Relaxed structures: F-43m InAs(110) on P42/mnm TiO2(110)

3 cells of InAs(110) on 4 of TiO2(110), with [001] along [001]; the film is strained by +0.5% and −2.8% in the plane and +1.3% along its normal. The learned potential PET-MAD placed the film on the substrate, for up to three pairs of terminations. DFT then relaxed up to 6 Å on each side of the interface, with the rest of the substrate held and the rest of the film rigid, and the same atoms of each slab alone.

The strained slab of F-43m InAs(110) alone (33 As and 33 In atoms), relaxed in r2SCAN+rVV10:
66
Lattice="5.9148 0 0 0 12.9754 0 0 0 35.84" pbc="T T F"
As 5.549 1.072 6.753
As 5.548 5.398 6.753
As 5.549 9.723 6.752
In 4.281 3.235 7.484
In 4.282 7.561 7.484
In 4.281 11.885 7.484
In 0.865 1.071 9.103
In 0.865 5.396 9.104
In 0.865 9.721 9.103
As 2.363 3.234 9.241
As 2.363 7.559 9.241
As 2.363 11.884 9.24
As 5.358 1.067 11.352
In 3.862 3.23 11.413
As 5.358 5.392 11.353
In 3.862 7.555 11.413
As 5.359 9.717 11.352
In 3.862 11.88 11.413
In 0.88 1.062 13.56
As 2.366 3.225 13.559
In 0.88 5.387 13.56
As 2.366 7.55 13.559
In 0.88 9.712 13.56
As 2.366 11.875 13.559
As 5.324 1.062 15.739
In 3.837 3.224 15.74
As 5.324 5.387 15.739
In 3.837 7.549 15.74
As 5.324 9.712 15.739
In 3.837 11.875 15.74
In 0.88 1.062 17.92
As 2.366 3.225 17.92
In 0.88 5.387 17.92
As 2.366 7.55 17.92
In 0.88 9.712 17.92
As 2.366 11.875 17.92
As 5.324 1.062 20.1
In 3.837 3.224 20.1
As 5.324 5.387 20.1
In 3.837 7.549 20.1
As 5.324 9.712 20.1
In 3.837 11.875 20.1
In 0.88 1.062 22.28
As 2.366 3.225 22.28
In 0.88 5.387 22.28
As 2.366 7.55 22.28
In 0.88 9.712 22.28
As 2.366 11.875 22.28
In 3.858 3.229 24.427
In 3.858 7.554 24.427
In 3.858 11.879 24.427
As 5.355 1.067 24.481
As 5.355 5.392 24.481
As 5.355 9.717 24.481
As 2.359 3.234 26.602
As 2.359 7.559 26.602
As 2.359 11.884 26.602
In 0.868 1.071 26.723
In 0.868 5.397 26.723
In 0.868 9.722 26.723
In 4.277 3.234 28.35
In 4.277 7.559 28.35
In 4.277 11.884 28.35
As 5.553 1.071 29.076
As 5.553 5.396 29.076
As 5.553 9.722 29.076
